Relaxed surfaces of Zr3LiAu2N (Fd-3m)

Miller indices refer to the conventional cell with roughly a = 12.3 Å. A slab's termination, or an adsorbate's site, needn't be the most stable one. Unless it was free, the lattice is the bulk crystal's, which may come from another functional.

A (111) slab (16 Au, 8 Li, 8 N and 24 Zr atoms), relaxed in r2SCAN with the first 18 atoms held:
56
Lattice="8.6761 0 0 -4.3381 7.5137 0 0 0 29.1681" pbc="T T F"
Au -0.677 2.114 13.089
Au 5.015 2.114 13.089
Au 2.169 7.043 13.089
Zr 2.169 1.906 13.236
Zr 0.566 4.682 13.236
Zr 3.772 4.682 13.236
Au -2.169 6.261 13.642
Li 0 0 14.584
Li 4.338 0 14.584
Li -2.169 3.757 14.584
N 2.169 3.757 14.584
Au 6.507 1.252 15.526
Zr 0.566 2.831 15.932
Zr 3.772 2.831 15.932
Zr 2.169 5.608 15.932
Au 2.169 0.471 16.079
Au -0.677 5.4 16.079
Au 5.015 5.4 16.079
N -2.169 6.261 7.92
Au 2.169 3.757 8.401
Zr 2.169 0.572 8.861
Zr -0.589 5.349 8.861
Zr 4.927 5.349 8.861
Au 5.099 0.439 9.125
Au 7.915 0.439 9.125
Au 6.507 2.878 9.125
Zr 0.577 2.838 10.606
Zr 3.761 2.838 10.606
Zr 2.169 5.595 10.606
N 2.169 1.267 11.024
N 0.013 5.002 11.024
N 4.325 5.002 11.024
Li 6.507 1.252 11.164
Zr -2.169 4.413 11.453
Zr -3.77 7.186 11.453
Zr -0.568 7.186 11.453
Zr 4.9 0.325 17.673
Zr 8.114 0.325 17.673
Zr 6.507 3.108 17.673
N -0.009 2.499 18.12
N 4.347 2.499 18.12
Li -2.169 6.261 18.112
N 2.169 6.272 18.12
Zr 2.169 1.923 18.571
Zr 0.581 4.674 18.571
Zr 3.758 4.674 18.571
Zr -0.544 2.19 20.246
Zr 4.882 2.19 20.246
Au -2.169 4.557 20.168
Zr 2.169 6.89 20.246
Au -3.645 7.114 20.168
Au -0.693 7.114 20.168
Au 2.169 3.757 20.814
Li 2.169 1.161 21.814
Li -0.079 5.055 21.814
Li 4.417 5.055 21.814

A (110) slab (24 Au, 12 Li, 12 N and 36 Zr atoms), relaxed in r2SCAN with the first 44 atoms held:
84
Lattice="8.6761 0 0 0 12.2699 0 0 0 29.3683" pbc="T T F"
Au 2.169 5.656 11.838
Au 6.507 6.614 11.838
Zr 4.904 1.534 11.949
Zr 8.11 1.534 11.949
Zr 0.566 10.736 11.949
Zr 3.772 10.736 11.949
Li 2.169 3.067 12.515
N 6.507 3.067 12.515
N 2.169 9.202 12.515
Li 6.507 9.202 12.515
Zr 4.904 4.601 13.081
Zr 8.11 4.601 13.081
Zr 0.566 7.669 13.081
Zr 3.772 7.669 13.081
Au 2.169 0.479 13.192
Au 6.507 11.791 13.192
Li 0 0 14.684
Li 4.338 0 14.684
Zr 6.507 2.334 14.684
Au 0.677 2.589 14.684
Au 3.661 2.589 14.684
Zr 2.169 5.402 14.684
N 0 6.135 14.684
N 4.338 6.135 14.684
Zr 6.507 6.868 14.684
Au 5.015 9.681 14.684
Au 7.999 9.681 14.684
Zr 2.169 9.935 14.684
Au 2.169 0.479 16.176
Au 6.507 11.791 16.176
Zr 4.904 4.601 16.287
Zr 8.11 4.601 16.287
Zr 0.566 7.669 16.287
Zr 3.772 7.669 16.287
Li 2.169 3.067 16.853
N 6.507 3.067 16.853
N 2.169 9.202 16.853
Li 6.507 9.202 16.853
Zr 4.904 1.534 17.419
Zr 8.11 1.534 17.419
Zr 0.566 10.736 17.419
Zr 3.772 10.736 17.419
Au 2.169 5.656 17.53
Au 6.507 6.614 17.53
Au 2.169 0.773 7.623
Au 6.507 11.492 7.624
Li 6.507 8.886 8.187
N 6.507 2.785 8.509
N 2.169 9.512 8.51
Zr 4.92 1.531 8.781
Zr 8.094 1.531 8.781
Zr 0.593 10.768 8.773
Zr 3.745 10.768 8.773
Li 0.001 6.131 10.203
Li 4.337 6.131 10.203
Zr 2.169 0.743 10.347
Zr 2.169 8.553 10.347
Zr 6.507 11.532 10.32
N 0.001 0.006 10.352
N 4.337 0.006 10.352
Zr 6.507 3.709 10.357
Au 0.757 3.526 10.454
Au 3.581 3.526 10.454
Au 5.066 8.724 10.453
Au 7.949 8.724 10.453
N 0.001 0.006 18.989
N 4.337 0.006 18.989
Zr 2.169 0.764 18.977
Au 0.735 3.544 18.979
Au 3.603 3.544 18.979
Zr 6.507 3.692 18.973
Zr 2.169 8.527 18.971
Au 5.023 8.692 18.984
Au 7.991 8.692 18.984
Zr 6.507 11.521 18.988
Li 4.345 6.123 19.213
Li 8.669 6.123 19.213
Zr 4.855 1.477 20.542
Zr 8.159 1.477 20.542
Zr 0.533 10.802 20.541
Zr 3.806 10.802 20.541
Li 6.507 8.851 21.192
Au 6.507 11.557 21.725
Au 2.169 0.6 21.757

A (100) slab (16 Au, 8 Li, 8 N and 24 Zr atoms), relaxed in r2SCAN with the first 21 atoms held:
56
Lattice="8.6761 0 0 0 8.6761 0 0 0 26.4692" pbc="T T F"
N 2.169 2.169 11.3
Li 6.507 2.169 11.3
N 2.169 6.507 11.3
Li 6.507 6.507 11.3
Au 5.015 0 11.779
Au 7.999 0 11.779
Zr 2.169 0 12.033
Zr 0.566 2.735 12.834
Zr 3.772 2.735 12.834
Zr 0.566 5.941 12.834
Zr 3.772 5.941 12.834
Zr 6.507 4.338 13.635
Au 6.507 1.492 13.889
Au 6.507 7.184 13.889
Li 0 0 14.368
Li 4.338 0 14.368
N 0 4.338 14.368
N 4.338 4.338 14.368
Au 2.169 1.492 14.847
Au 2.169 7.184 14.847
Zr 2.169 4.338 15.101
Zr 2.169 0 7.747
Li 4.591 4.338 7.823
Li 8.423 4.338 7.823
Au 2.169 2.98 7.888
Au 2.169 5.696 7.888
N 0.111 0 8.453
N 4.227 0 8.453
Zr 6.507 0 8.629
Au 6.507 2.753 8.905
Au 6.507 5.924 8.905
Zr 0.514 1.644 9.751
Zr 3.824 1.644 9.751
Zr 0.514 7.032 9.751
Zr 3.824 7.032 9.751
Zr 2.169 4.338 10.625
Au 4.997 4.338 10.784
Au 8.017 4.338 10.784
Zr 4.888 2.738 15.892
Zr 8.126 2.738 15.892
Zr 4.888 5.938 15.892
Zr 8.126 5.938 15.892
Zr 6.507 0 16.581
Au 0.667 0 17.013
Au 3.671 0 17.013
N 6.507 2.144 17.321
N 6.507 6.532 17.321
Li 2.169 2.117 17.551
Li 2.169 6.559 17.551
Au 0.713 4.338 17.98
Au 3.625 4.338 17.98
Zr 6.507 4.338 18.007
Zr 5.058 1.671 18.854
Zr 7.956 1.671 18.854
Zr 5.058 7.005 18.854
Zr 7.956 7.005 18.854

A (111) slab (16 Au, 8 Li, 8 N and 24 Zr atoms), relaxed in r2SCAN with the first 21 atoms held:
56
Lattice="8.6761 0 0 -4.3381 7.5137 0 0 0 28.2263" pbc="T T F"
Zr 2.169 1.906 11.465
Zr 0.566 4.682 11.465
Zr 3.772 4.682 11.465
Au -2.169 4.539 13.089
Au -3.661 7.123 13.089
Au -0.677 7.123 13.089
Zr -0.566 2.178 13.236
Zr 4.904 2.178 13.236
Zr 2.169 6.915 13.236
Au 2.169 3.757 13.642
Li 2.169 1.252 14.584
N 6.507 1.252 14.584
Li 0 5.009 14.584
Li 4.338 5.009 14.584
Au -2.169 6.261 15.526
Zr 4.904 0.327 15.932
Zr 8.11 0.327 15.932
Zr 6.507 3.103 15.932
Au 0.677 2.895 16.079
Au 3.661 2.895 16.079
Au 2.169 5.48 16.079
Li -2.169 3.822 7.418
Li -4.282 7.481 7.418
Li -0.056 7.481 7.418
N 2.169 3.757 7.938
Au 6.507 1.252 8.386
Zr 0.594 2.847 8.867
Zr 3.744 2.847 8.867
Zr 2.169 5.576 8.867
Au 2.169 0.395 9.082
Au -0.742 5.438 9.082
Au 5.08 5.438 9.082
Zr 4.915 0.333 10.588
Zr 8.099 0.333 10.588
Zr 6.507 3.091 10.588
N -0.007 2.5 11.045
N 4.345 2.5 11.045
N 2.169 6.27 11.045
Li -2.169 6.261 11.133
Zr 2.169 0.603 17.667
Zr -0.563 5.334 17.667
Zr 4.901 5.334 17.667
Li 2.169 3.757 18.034
N -2.169 3.769 18.132
N -4.328 7.508 18.132
N -0.01 7.508 18.132
Zr -0.59 2.164 18.563
Zr 4.928 2.164 18.563
Zr 2.169 6.943 18.563
Au 2.169 2.095 20.07
Au 0.73 4.588 20.07
Au 3.608 4.588 20.07
Zr -2.169 4.386 20.239
Zr -3.793 7.199 20.239
Zr -0.545 7.199 20.239
Au 6.507 1.252 20.793

A (221) slab (40 Au, 20 Li, 20 N and 60 Zr atoms), relaxed in r2SCAN with the first 76 atoms held:
140
Lattice="8.6761 0 0 0 26.0284 0 0 0 29.3149" pbc="T T F"
Au 0.677 2.441 11.75
Au 3.661 2.441 11.75
Zr 6.507 2.201 11.834
Au 6.507 19.747 11.815
Au 2.169 18.844 12.134
Zr 2.169 13.705 12.368
Li 0 0 12.612
Li 4.338 0 12.612
Zr 4.904 4.872 12.59
Zr 8.11 4.872 12.59
N 0 13.014 12.612
N 4.338 13.014 12.612
Zr 0.566 21.156 12.635
Zr 3.772 21.156 12.635
Zr 6.507 12.323 12.857
Au 6.507 7.184 13.091
Au 2.169 6.281 13.41
Zr 2.169 23.827 13.391
Au 5.015 23.588 13.475
Au 7.999 23.588 13.475
Li 2.169 3.615 13.635
N 6.507 3.615 13.635
Zr 4.904 14.994 13.612
Zr 8.11 14.994 13.612
Li 2.169 16.629 13.635
N 6.507 16.629 13.635
Zr 4.904 18.264 13.658
Zr 8.11 18.264 13.658
Au 5.015 9.671 13.795
Au 7.999 9.671 13.795
Au 2.169 0.949 13.86
Zr 2.169 9.431 13.879
Au 6.507 0.046 14.179
Zr 6.507 20.935 14.413
Zr 0.566 12.102 14.635
Zr 3.772 12.102 14.635
Zr 4.904 2.358 14.68
Zr 8.11 2.358 14.68
Li 0 7.23 14.657
Li 4.338 7.23 14.657
N 0 20.244 14.657
N 4.338 20.244 14.657
Zr 2.169 19.553 14.902
Au 2.169 14.414 15.136
Zr 6.507 5.029 15.436
Au 0.677 4.789 15.52
Au 3.661 4.789 15.52
Au 6.507 13.512 15.455
N 2.169 10.845 15.68
Li 6.507 10.845 15.68
Zr 0.566 22.225 15.657
Zr 3.772 22.225 15.657
N 2.169 23.859 15.68
Li 6.507 23.859 15.68
Zr 0.566 25.494 15.703
Zr 3.772 25.494 15.703
Au 0.677 16.901 15.84
Au 3.661 16.901 15.84
Au 6.507 8.179 15.905
Zr 6.507 16.661 15.924
Au 2.169 7.276 16.224
Zr 2.169 2.137 16.458
N 0 1.446 16.702
N 4.338 1.446 16.702
Zr 0.566 9.588 16.725
Zr 3.772 9.588 16.725
Li 0 14.46 16.702
Li 4.338 14.46 16.702
Zr 4.904 19.333 16.68
Zr 8.11 19.333 16.68
Zr 6.507 0.755 16.947
Au 6.507 21.644 17.181
Zr 2.169 12.259 17.481
Au 2.169 20.742 17.5
Au 5.015 12.02 17.565
Au 7.999 12.02 17.565
Au 6.507 5.48 7.828
N 2.169 7.837 7.934
Au 2.169 4.076 8.27
Zr 0.601 6.709 8.624
Zr 3.737 6.709 8.624
Zr 2.169 9.36 9.306
Au 5.093 9.167 9.538
Au 7.922 9.167 9.538
Zr 4.89 3.878 9.634
Zr 8.125 3.878 9.634
Li 2.169 1.736 9.657
Au 2.169 12.542 9.743
N 6.507 15.082 9.966
Au 6.507 11.504 10.2
Zr 6.507 6.564 10.364
N 4.36 5.795 10.588
N 8.654 5.795 10.588
Zr 4.926 13.945 10.624
Zr 8.088 13.945 10.624
Zr 2.169 5.07 10.79
Zr 6.507 16.573 11.369
Zr 0.579 7.775 11.57
Zr 3.759 7.775 11.57
N 2.169 9.438 11.581
Zr 0.579 11.053 11.614
Zr 3.759 11.053 11.614
Au 0.756 16.405 11.554
Au 3.582 16.405 11.554
Li 6.507 9.384 11.717
N 2.169 22.283 12.016
Zr 4.926 3.396 17.718
Zr 8.088 3.396 17.718
Li 2.169 5.052 17.706
N 6.507 5.065 17.727
Zr 4.898 6.682 17.687
Zr 8.116 6.682 17.687
Li 2.169 17.912 17.858
Zr 2.169 23.853 17.904
Au 5.026 24.102 17.881
Au 7.988 24.102 17.881
Zr 6.507 9.368 18.441
Zr 0.518 0.535 18.664
Zr 3.82 0.535 18.664
N 4.355 8.642 18.723
N 8.659 8.642 18.723
Li 4.417 21.684 18.911
Li 8.597 21.684 18.911
Zr 2.169 7.954 19.006
Au 2.169 2.824 19.223
N 2.169 11.887 19.525
Au 6.507 1.878 19.621
Zr 0.603 10.587 19.706
Zr 3.736 10.587 19.706
Zr 6.507 5.055 19.946
Au 0.678 5.245 19.899
Au 3.66 5.245 19.899
Li 6.507 25.125 19.905
Zr 4.872 7.714 20.647
Zr 8.142 7.714 20.647
Li 0.065 2.844 20.945
Li 4.273 2.844 20.945
Au 6.507 10.064 21.106
Au 2.169 8.725 21.606
Li 2.169 6.056 21.946

A (311) slab (24 Au, 12 Li, 12 N and 36 Zr atoms), relaxed in r2SCAN with the first 35 atoms held:
84
Lattice="8.6761 0 0 -4.3381 14.3877 0 0 0 27.7451" pbc="T T F"
Zr 2.169 13.392 11.461
Au -3.661 13.284 11.691
Au -0.677 13.284 11.691
Zr 4.904 1.82 11.903
Zr 8.11 1.82 11.903
Zr 2.169 3.611 11.863
Au 6.507 6.702 11.98
Au 2.169 6.294 12.846
Zr 0.566 10.976 12.828
Zr 3.772 10.976 12.828
Li 2.169 0.654 13.049
N 6.507 0.654 13.049
Li 0 7.848 13.049
Li 4.338 7.848 13.049
Zr -0.566 4.72 13.27
Zr 4.904 4.72 13.27
Au -2.169 9.402 13.252
Au 2.169 8.993 14.118
Zr -2.169 12.084 14.236
Zr 0.566 13.876 14.195
Zr 3.772 13.876 14.195
Au 0.677 2.412 14.407
Au 3.661 2.412 14.407
Zr 6.507 2.303 14.637
Li 2.169 4.578 14.899
N 6.507 4.578 14.899
N 0 11.772 14.899
N 4.338 11.772 14.899
Zr 6.507 6.852 15.161
Au 0.677 6.744 15.391
Au 3.661 6.744 15.391
Zr -0.566 9.668 15.603
Zr 4.904 9.668 15.603
Zr 2.169 11.459 15.562
Au 2.169 0.163 15.68
Li 6.507 3.326 7.257
Zr 2.169 5.484 7.981
Au -0.739 5.506 8.053
Au 5.077 5.506 8.053
Zr 0.716 8.184 8.284
Zr 3.622 8.184 8.284
Au 2.169 13.283 8.599
Zr 0.525 3.134 9.219
Zr 3.813 3.134 9.219
Li -4.152 14.344 9.221
Li -0.186 14.344 9.221
Li -2.169 7.353 9.269
Au 6.507 1.59 9.404
N 2.169 7.126 9.511
Zr 0.678 11.132 9.655
Zr 3.661 11.132 9.655
Au 2.169 1.148 10.461
Zr 6.507 4.208 10.509
Zr 0.523 6.037 10.566
Zr 3.815 6.037 10.566
Au -0.695 8.939 10.685
Au 5.033 8.939 10.685
Zr 2.169 8.773 11.059
Li -2.169 11.131 11.084
N -0.003 3.919 11.209
N 4.341 3.919 11.209
N 2.169 11.078 11.243
Zr -0.529 4.421 16.513
Zr 4.867 4.421 16.513
Au 2.169 14.158 16.602
N -2.169 8.523 16.745
Au 2.169 3.014 16.781
Li 2.169 8.316 16.79
Li 0.147 1.299 16.994
Li 4.191 1.299 16.994
Zr -3.762 12.529 16.96
Zr -0.577 12.529 16.96
Au 6.507 2.378 17.628
Zr -0.574 7.383 17.901
Zr 4.912 7.383 17.901
Au 0.796 10.116 18.01
Au 3.542 10.116 18.01
Zr 2.169 5.333 18.116
N -2.169 12.223 18.226
Zr -2.169 10.203 18.27
N -0.071 5.398 18.444
N 4.409 5.398 18.444
Zr 6.507 5.034 19.014
Au -2.169 8.064 20.128

A (331) slab (32 Au, 16 Li, 16 N and 48 Zr atoms), relaxed in r2SCAN with the first 60 atoms held:
112
Lattice="8.6761 0 0 4.3381 18.9092 0 0 0 29.2047" pbc="T T F"
Li 2.169 4.478 11.787
N 6.507 4.478 11.787
Li 4.338 13.933 11.787
Li 8.676 13.933 11.787
Zr 4.904 6.101 11.987
Zr 8.11 6.101 11.987
Zr 10.845 11.661 12.323
Zr 4.904 18.779 12.292
Zr 8.11 18.779 12.292
Au 5.015 11.413 12.381
Au 7.999 11.413 12.381
Au 2.169 2.114 13.04
Zr 6.507 8.675 13.027
Au 10.845 14.741 13.13
N 4.338 7.962 13.195
N 8.676 7.962 13.195
N 6.507 17.416 13.195
Li 10.845 17.416 13.195
Au 6.507 1.182 13.26
Au 6.507 13.809 13.349
Zr 2.169 7.248 13.363
Au 3.661 4.51 14.008
Au 9.353 4.51 14.008
Zr 6.507 4.263 14.067
Zr 4.904 16.053 14.098
Zr 8.11 16.053 14.098
Zr 3.772 9.822 14.403
Zr 9.242 9.822 14.403
Li 4.338 1.99 14.602
Li 8.676 1.99 14.602
Li 6.507 11.445 14.602
N 10.845 11.445 14.602
Zr 3.772 13.068 14.802
Zr 9.242 13.068 14.802
Zr 4.904 6.837 15.107
Zr 8.11 6.837 15.107
Zr 6.507 18.627 15.138
Au 9.353 18.38 15.196
Au 12.337 18.38 15.196
Zr 10.845 15.642 15.842
Au 2.169 2.799 15.945
Au 6.507 9.081 15.855
Li 2.169 5.474 16.01
N 6.507 5.474 16.01
N 4.338 14.928 16.01
N 8.676 14.928 16.01
Au 2.169 8.149 16.075
Au 6.507 1.867 16.164
Zr 6.507 14.215 16.178
Au 5.015 11.477 16.823
Au 7.999 11.477 16.823
Zr 4.904 4.111 16.913
Zr 8.11 4.111 16.913
Zr 10.845 11.229 16.882
Zr 4.904 16.789 17.218
Zr 8.11 16.789 17.218
Li 4.338 8.957 17.417
Li 8.676 8.957 17.417
N 6.507 18.412 17.417
Li 10.845 18.412 17.417
Au 2.169 0.938 7.628
Au 10.845 18.405 7.927
N 6.507 3.293 7.979
Zr 4.939 2.095 8.541
Zr 8.075 2.095 8.541
Li 10.845 15.951 9.084
Zr 4.879 18.083 9.26
Zr 8.135 18.083 9.26
Zr 6.507 4.655 9.511
Au 3.59 4.452 9.686
Au 9.425 4.452 9.686
Zr 2.169 1.769 10.254
Au 6.507 7.768 10.294
N 4.316 0.988 10.399
N 8.698 0.988 10.399
Zr 6.507 0.25 10.528
Au 2.169 6.72 10.612
N 10.845 10.284 10.779
Zr 3.751 9.09 11.298
Zr 9.264 9.09 11.298
Zr 6.507 16.252 11.299
Au 9.368 16.435 11.255
Au 12.323 16.435 11.255
Zr 4.911 2.853 11.586
Zr 8.104 2.853 11.586
Zr 0.561 1.119 17.556
Zr 3.777 1.119 17.556
Au 3.581 6.375 17.921
Au 9.433 6.375 17.921
Zr 3.827 13.831 17.87
Zr 9.187 13.831 17.87
Zr 6.507 6.577 17.989
Zr 2.169 3.691 18.597
Au 10.845 16.036 18.662
N 4.321 2.942 18.797
N 8.693 2.942 18.797
Au 6.507 15.067 18.945
Zr 6.507 2.236 19.004
Li 6.507 12.241 18.958
Zr 6.507 18.152 19.621
Au 9.354 18.354 19.606
Au 12.336 18.354 19.606
Zr 4.923 4.755 19.993
Zr 8.091 4.755 19.993
N 6.507 6.051 19.98
Li 4.273 15.861 20.388
Li 8.741 15.861 20.388
Zr 0.53 1.804 20.615
Zr 3.808 1.804 20.615
Au 2.169 4.086 21.325
Li 6.507 0.013 21.732
Au 6.507 2.699 21.675

A (511) slab (40 Au, 20 Li, 20 N and 60 Zr atoms), relaxed in r2SCAN with the first 56 atoms held:
140
Lattice="8.6761 0 0 -4.3381 22.5412 0 0 0 27.8145" pbc="T T F"
Au 2.169 9.654 11.595
Li 2.169 1.252 11.909
N 6.507 1.252 11.909
N 0 12.523 11.909
N 4.338 12.523 11.909
Au -2.169 15.392 12.223
Zr 0.566 19.747 12.358
Zr 3.772 19.747 12.358
Zr 2.169 12.323 12.614
Zr -0.566 10.563 12.948
Zr 4.904 10.563 12.948
Au 0.677 3.209 12.96
Au 3.661 3.209 12.96
Zr 6.507 7.713 12.974
Au -2.169 18.263 13.035
Li 2.169 5.427 13.089
N 6.507 5.427 13.089
Au 2.169 15.131 13.144
Li 0 16.697 13.089
Li 4.338 16.697 13.089
Zr 4.904 0.29 13.23
Zr 8.11 0.29 13.23
Zr 6.507 3.14 13.204
Au 0.677 7.644 13.219
Au 3.661 7.644 13.219
Zr -2.169 21.071 13.565
Zr -0.566 13.648 13.821
Zr 4.904 13.648 13.821
Au 2.169 18.003 13.956
Li 2.169 9.601 14.27
N 6.507 9.601 14.27
N 0 20.872 14.27
N 4.338 20.872 14.27
Au 2.169 1.199 14.584
Zr -0.566 5.554 14.719
Zr 4.904 5.554 14.719
Zr 2.169 20.672 14.975
Au 0.677 11.558 15.321
Au 3.661 11.558 15.321
Zr -2.169 16.062 15.336
Zr -0.566 18.912 15.31
Zr 4.904 18.912 15.31
Au 2.169 4.071 15.396
Au 6.507 0.939 15.505
Li 0 2.505 15.451
Li 4.338 2.505 15.451
N -2.169 13.775 15.451
Li 2.169 13.775 15.451
Zr -0.566 8.639 15.592
Zr 4.904 8.639 15.592
Zr -2.169 11.489 15.566
Au 0.677 15.993 15.58
Au 3.661 15.993 15.58
Zr 2.169 6.878 15.926
Zr -3.772 21.996 16.182
Zr -0.566 21.996 16.182
Au 2.169 21.325 7.783
Li 0.235 0.117 8.161
Li 4.103 0.117 8.161
Li -2.169 11.335 8.217
Zr 0.693 16.393 8.326
Zr 3.645 16.393 8.326
Au 6.507 1.463 8.378
Zr 2.169 13.627 8.36
Au -0.765 13.719 8.549
Au 5.103 13.719 8.549
N 2.169 11.612 8.671
Zr 6.507 4.33 9.072
Zr 0.661 19.434 9.198
Zr 3.678 19.434 9.198
Au 2.169 1.371 9.489
Li -2.169 15.674 9.471
N -0.119 4.125 9.748
N 4.457 4.125 9.748
N 2.169 15.485 9.66
Zr 2.169 4.099 9.91
Au 6.507 7.175 10.035
Zr 0.62 11.454 10.006
Zr 3.718 11.454 10.006
Li 0.148 8.339 10.465
Li 4.19 8.339 10.465
Zr 4.852 2.196 10.569
Zr 8.162 2.196 10.569
Au 6.507 9.916 10.572
Au -0.679 17.412 10.61
Au 5.017 17.412 10.61
Li -2.169 19.589 10.634
Zr 2.169 21.876 10.626
N 2.169 19.584 10.772
Au -3.645 21.792 10.779
Au -0.693 21.792 10.779
Au 2.169 6.64 10.95
Zr 0.545 14.494 10.889
Zr 3.793 14.494 10.889
Zr 2.169 17.31 10.983
Zr -2.169 12.699 11.156
Zr -0.521 5.334 11.468
Zr 4.859 5.334 11.468
Au 6.507 3.792 16.341
N -0.004 6.688 16.625
N 4.342 6.688 16.625
N -2.169 17.974 16.617
Li 2.169 17.889 16.727
Au 2.169 9.569 17.028
Zr -0.524 13.902 17.074
Zr 4.862 13.902 17.074
Zr 6.507 6.524 17.329
Zr 2.169 1.897 17.568
Zr 0.52 4.698 17.607
Zr 3.818 4.698 17.607
Au 2.169 12.544 17.577
Au 0.734 19.909 17.722
Au 3.604 19.909 17.722
N -2.169 22.181 17.733
Zr -2.169 19.93 17.817
Au 6.507 9.365 17.92
Li 2.169 22.161 17.946
Au 4.997 1.767 17.967
Au 8.017 1.767 17.967
Zr -0.573 17.095 17.956
Zr 4.911 17.095 17.956
Li 0.159 10.915 18.099
Li 4.179 10.915 18.099
Zr 2.169 15.088 18.448
Zr 0.518 7.777 18.471
Zr 3.82 7.777 18.471
Au -2.169 12.088 18.519
N 2.169 3.79 18.808
N -0.066 15.212 18.797
N 4.404 15.212 18.797
Li 6.507 3.562 19.092
Zr -3.619 22.235 19.346
Zr -0.719 22.235 19.346
Zr -2.169 14.967 19.414
Au -0.766 5.604 19.955
Zr 2.169 5.643 20.04
Au 5.104 5.604 19.955
Au -2.169 18.241 20.009
Zr 0.741 2.887 20.183
Zr 3.597 2.887 20.183

A (221) slab (40 Au, 20 Li, 20 N and 60 Zr atoms), relaxed in r2SCAN with the first 72 atoms held:
140
Lattice="8.6761 0 0 0 26.0284 0 0 0 29.0903" pbc="T T F"
Au 0.677 5.333 11.75
Au 3.661 5.333 11.75
Zr 6.507 5.093 11.834
Au 6.507 22.639 11.815
Au 2.169 21.736 12.134
Zr 2.169 16.597 12.368
Li 0 2.892 12.612
Li 4.338 2.892 12.612
Zr 4.904 7.764 12.59
Zr 8.11 7.764 12.59
N 0 15.906 12.612
N 4.338 15.906 12.612
Zr 0.566 24.048 12.635
Zr 3.772 24.048 12.635
Zr 6.507 15.215 12.857
Au 6.507 10.076 13.091
Zr 2.169 0.691 13.391
Au 2.169 9.173 13.41
Au 5.015 0.451 13.475
Au 7.999 0.451 13.475
Li 2.169 6.507 13.635
N 6.507 6.507 13.635
Zr 4.904 17.887 13.612
Zr 8.11 17.887 13.612
Li 2.169 19.521 13.635
N 6.507 19.521 13.635
Zr 4.904 21.156 13.658
Zr 8.11 21.156 13.658
Au 5.015 12.563 13.795
Au 7.999 12.563 13.795
Au 2.169 3.841 13.86
Zr 2.169 12.323 13.879
Au 6.507 2.938 14.179
Zr 6.507 23.827 14.413
Zr 0.566 14.994 14.635
Zr 3.772 14.994 14.635
Zr 4.904 5.25 14.68
Zr 8.11 5.25 14.68
Li 0 10.122 14.657
Li 4.338 10.122 14.657
N 0 23.136 14.657
N 4.338 23.136 14.657
Zr 2.169 22.445 14.902
Au 2.169 17.306 15.136
Zr 6.507 7.921 15.436
Au 0.677 7.681 15.52
Au 3.661 7.681 15.52
Au 6.507 16.404 15.455
N 2.169 0.723 15.68
Li 6.507 0.723 15.68
Zr 0.566 2.358 15.703
Zr 3.772 2.358 15.703
N 2.169 13.737 15.68
Li 6.507 13.737 15.68
Zr 0.566 25.117 15.657
Zr 3.772 25.117 15.657
Au 0.677 19.793 15.84
Au 3.661 19.793 15.84
Au 6.507 11.071 15.905
Zr 6.507 19.553 15.924
Au 2.169 10.168 16.224
Zr 2.169 5.029 16.458
N 0 4.338 16.702
N 4.338 4.338 16.702
Zr 0.566 12.48 16.725
Zr 3.772 12.48 16.725
Li 0 17.352 16.702
Li 4.338 17.352 16.702
Zr 4.904 22.225 16.68
Zr 8.11 22.225 16.68
Zr 6.507 3.647 16.947
Au 6.507 24.536 17.181
Li 6.507 11.132 7.403
Au 6.507 8.503 7.735
N 2.169 10.654 7.907
Au 2.169 7.004 8.263
Li 4.374 14.463 8.447
Li 8.64 14.463 8.447
Zr 0.586 9.567 8.583
Zr 3.752 9.567 8.583
Zr 2.169 12.175 9.302
Au 5.071 12.041 9.475
Au 7.943 12.041 9.475
Li 2.169 18.195 9.49
Li 2.169 4.71 9.63
Zr 4.94 6.707 9.592
Zr 8.074 6.707 9.592
Au 2.169 15.457 9.729
N 6.507 5.43 9.772
N 6.507 17.962 9.977
Au 6.507 14.415 10.154
Zr 6.507 9.377 10.306
Li 0.048 21.686 10.463
Li 4.29 21.686 10.463
N 4.34 8.675 10.576
N 8.674 8.675 10.576
Zr 4.924 16.843 10.618
Zr 8.09 16.843 10.618
Zr 2.169 7.972 10.793
Zr 6.507 19.461 11.365
Au 0.738 19.284 11.523
Au 3.6 19.284 11.523
Li 6.507 25.418 11.493
Zr 0.565 10.664 11.575
Zr 3.773 10.664 11.575
N 2.169 12.3 11.586
Zr 0.584 13.947 11.579
Zr 3.754 13.947 11.579
Li 6.507 12.266 11.673
N 2.169 25.181 12.044
Au 5.07 14.885 17.52
Au 7.944 14.885 17.52
Zr 2.169 15.044 17.461
Au 2.169 23.629 17.536
Li 2.169 7.951 17.629
Zr 4.934 6.285 17.7
Zr 8.08 6.285 17.7
N 6.507 7.944 17.735
Zr 4.909 9.581 17.7
Zr 8.105 9.581 17.7
Au 5.064 0.959 17.804
Au 7.951 0.959 17.804
Zr 2.169 0.735 17.898
Zr 6.507 12.28 18.456
Zr 0.515 3.446 18.66
Zr 3.823 3.446 18.66
N 0 11.537 18.703
N 4.338 11.537 18.703
Zr 2.169 10.808 18.958
Au 2.169 5.791 19.15
Au 6.507 4.786 19.6
Zr 0.525 13.434 19.683
Zr 3.813 13.434 19.683
Au 0.727 8.18 19.811
Au 3.611 8.18 19.811
Zr 6.507 7.927 19.929
Zr 4.909 10.654 20.629
Zr 8.105 10.654 20.629
Au 6.507 13.051 21.123
Au 2.169 11.868 21.505
